Relaxed structures from a DFT study of these cases:
- a single Al adatom on bare TiN(111), ending in Ti
- a 2-atom Al cluster on bare TiN(111), ending in Ti
- a 3-atom Al cluster on bare TiN(111), ending in Ti
- a 4-atom Al cluster on bare TiN(111), ending in Ti
- a 5-atom Al cluster on bare TiN(111), ending in Ti
- a 6-atom Al cluster on bare TiN(111), ending in Ti

They can include metastable forms and reference structures, such as a clean host or a free molecule. Learned potentials proposed many of the starting structures, and made any amorphous part.

A slab (Al6N36O12Ti48, net moment 3.2 μB), relaxed in r2SCAN+rVV10 with the first 48 atoms held:
102
Lattice="10.3475 0 0 -5.1737 8.9612 0 0 0 26.7" pbc="T T F"
O 1.725 0 2
O 6.898 0 2
O -0.862 1.494 2
O 4.311 1.494 2
O 1.725 2.987 2
O 6.898 2.987 2
O -0.862 4.481 2
O 4.311 4.481 2
O -3.449 5.974 2
O 1.725 5.974 2
O -0.862 7.468 2
O 4.311 7.468 2
Ti 3.449 0 2.95
Ti 8.623 0 2.95
Ti 0.862 1.494 2.95
Ti 6.036 1.494 2.95
Ti -1.725 2.987 2.95
Ti 3.449 2.987 2.95
Ti 0.862 4.481 2.95
Ti 6.036 4.481 2.95
Ti -1.725 5.974 2.95
Ti 3.449 5.974 2.95
Ti -4.312 7.468 2.95
Ti 0.862 7.468 2.95
N 0 0 4.17
N 5.174 0 4.17
N 2.587 1.494 4.17
N 7.761 1.494 4.17
N 0 2.987 4.17
N 5.174 2.987 4.17
N -2.587 4.481 4.17
N 2.587 4.481 4.17
N 0 5.974 4.17
N 5.174 5.974 4.17
N -2.587 7.468 4.17
N 2.587 7.468 4.17
Ti 1.725 0 5.389
Ti 6.898 0 5.389
Ti -0.862 1.494 5.389
Ti 4.311 1.494 5.389
Ti 1.725 2.987 5.389
Ti 6.898 2.987 5.389
Ti -0.862 4.481 5.389
Ti 4.311 4.481 5.389
Ti -3.449 5.974 5.389
Ti 1.725 5.974 5.389
Ti -0.862 7.468 5.389
Ti 4.311 7.468 5.389
N 3.449 0 6.63
N 8.618 0.004 6.619
N 0.862 1.493 6.622
N 6.029 1.495 6.631
N -1.725 2.987 6.63
N 3.45 2.988 6.63
N 0.862 4.482 6.63
N 6.047 4.476 6.629
N -1.72 5.969 6.631
N 3.451 5.978 6.62
N -4.306 7.465 6.619
N 0.853 7.475 6.629
Ti 0.002 0.004 7.843
Ti 2.596 4.496 7.848
Ti 5.163 0.019 7.893
Ti 2.571 1.492 7.862
Ti 7.745 1.503 7.861
Ti 0.006 2.973 7.862
Ti 5.181 2.988 7.873
Ti -2.566 4.481 7.893
Ti -0.003 5.981 7.873
Ti 5.178 5.962 7.853
Ti -2.571 7.459 7.86
Ti 2.574 7.465 7.853
N 4.298 7.445 9.018
N 6.863 0.014 9.085
N 4.312 1.52 9.102
N 9.472 1.492 9.068
N 1.71 2.962 9.082
N 6.893 2.991 9.11
N -0.84 4.494 9.102
N 4.329 4.5 9.081
N -3.42 5.95 9.085
N 1.732 5.999 9.081
N -0.856 7.465 9.111
N -3.444 8.949 9.068
Ti 6.016 7.434 10.131
Ti 3.429 8.927 10.131
Ti 3.435 0.032 10.228
Ti -1.69 2.991 10.228
Ti 3.431 3.011 10.154
Ti 0.892 4.477 10.154
Ti 6.044 4.487 10.24
Ti 3.464 5.999 10.213
Ti 0.864 7.478 10.239
Ti 0.814 1.411 10.296
Ti 6.053 1.514 10.269
Ti -1.715 5.999 10.269
Al 4.64 8.035 12.291
Al 8.595 1.41 12.377
Al 2.683 1.794 12.384
Al 0.213 3.221 12.384
Al -3.075 8.147 12.377
Al 0.579 1 13.657

A slab (Al6N36O12Ti48, net moment 1.9 μB), relaxed in RPBE with the first 48 atoms held:
102
Lattice="10.3475 0 0 -5.1737 8.9612 0 0 0 26.7" pbc="T T F"
O 1.725 0 2
O 6.898 0 2
O -0.862 1.494 2
O 4.311 1.494 2
O 1.725 2.987 2
O 6.898 2.987 2
O -0.862 4.481 2
O 4.311 4.481 2
O -3.449 5.974 2
O 1.725 5.974 2
O -0.862 7.468 2
O 4.311 7.468 2
Ti 3.449 0 2.95
Ti 8.623 0 2.95
Ti 0.862 1.494 2.95
Ti 6.036 1.494 2.95
Ti -1.725 2.987 2.95
Ti 3.449 2.987 2.95
Ti 0.862 4.481 2.95
Ti 6.036 4.481 2.95
Ti -1.725 5.974 2.95
Ti 3.449 5.974 2.95
Ti -4.312 7.468 2.95
Ti 0.862 7.468 2.95
N 0 0 4.17
N 5.174 0 4.17
N 2.587 1.494 4.17
N 7.761 1.494 4.17
N 0 2.987 4.17
N 5.174 2.987 4.17
N -2.587 4.481 4.17
N 2.587 4.481 4.17
N 0 5.974 4.17
N 5.174 5.974 4.17
N -2.587 7.468 4.17
N 2.587 7.468 4.17
Ti 1.725 0 5.389
Ti 6.898 0 5.389
Ti -0.862 1.494 5.389
Ti 4.311 1.494 5.389
Ti 1.725 2.987 5.389
Ti 6.898 2.987 5.389
Ti -0.862 4.481 5.389
Ti 4.311 4.481 5.389
Ti -3.449 5.974 5.389
Ti 1.725 5.974 5.389
Ti -0.862 7.468 5.389
Ti 4.311 7.468 5.389
N 3.449 0 6.662
N 8.618 0.004 6.652
N 0.862 1.493 6.656
N 6.029 1.496 6.664
N -1.725 2.986 6.662
N 3.45 2.988 6.662
N 0.863 4.481 6.662
N 6.046 4.476 6.659
N -1.719 5.969 6.664
N 3.451 5.977 6.654
N -4.305 7.465 6.652
N 0.853 7.474 6.659
Ti 0.002 0.003 7.899
Ti 5.163 0.014 7.942
Ti 2.573 1.493 7.919
Ti 7.745 1.502 7.918
Ti 0.006 2.975 7.919
Ti 5.178 2.994 7.925
Ti -2.57 4.479 7.942
Ti 2.595 4.495 7.904
Ti 0.003 5.981 7.925
Ti 5.178 5.96 7.905
Ti -2.572 7.458 7.918
Ti 2.572 7.464 7.905
N 9.472 1.494 9.149
N 4.299 7.446 9.098
N -3.443 8.95 9.149
N 6.863 0.011 9.165
N 4.313 1.517 9.177
N 1.71 2.962 9.163
N 6.891 2.99 9.189
N -0.843 4.494 9.177
N 4.332 4.502 9.169
N -3.422 5.949 9.165
N 1.732 6.003 9.169
N -0.856 7.463 9.189
Ti 3.433 3.008 10.25
Ti 0.888 4.477 10.25
Ti 6.02 7.437 10.23
Ti 3.431 8.932 10.23
Ti 3.441 0.028 10.322
Ti -1.696 2.994 10.322
Ti 6.051 4.488 10.328
Ti 3.463 5.999 10.3
Ti 0.862 7.484 10.328
Ti 0.818 1.416 10.388
Ti 6.048 1.513 10.357
Ti -1.714 5.995 10.357
Al 4.626 8.013 12.427
Al 8.553 1.415 12.515
Al 2.703 1.789 12.516
Al 0.197 3.236 12.516
Al -3.051 8.115 12.516
Al 0.573 0.992 13.839
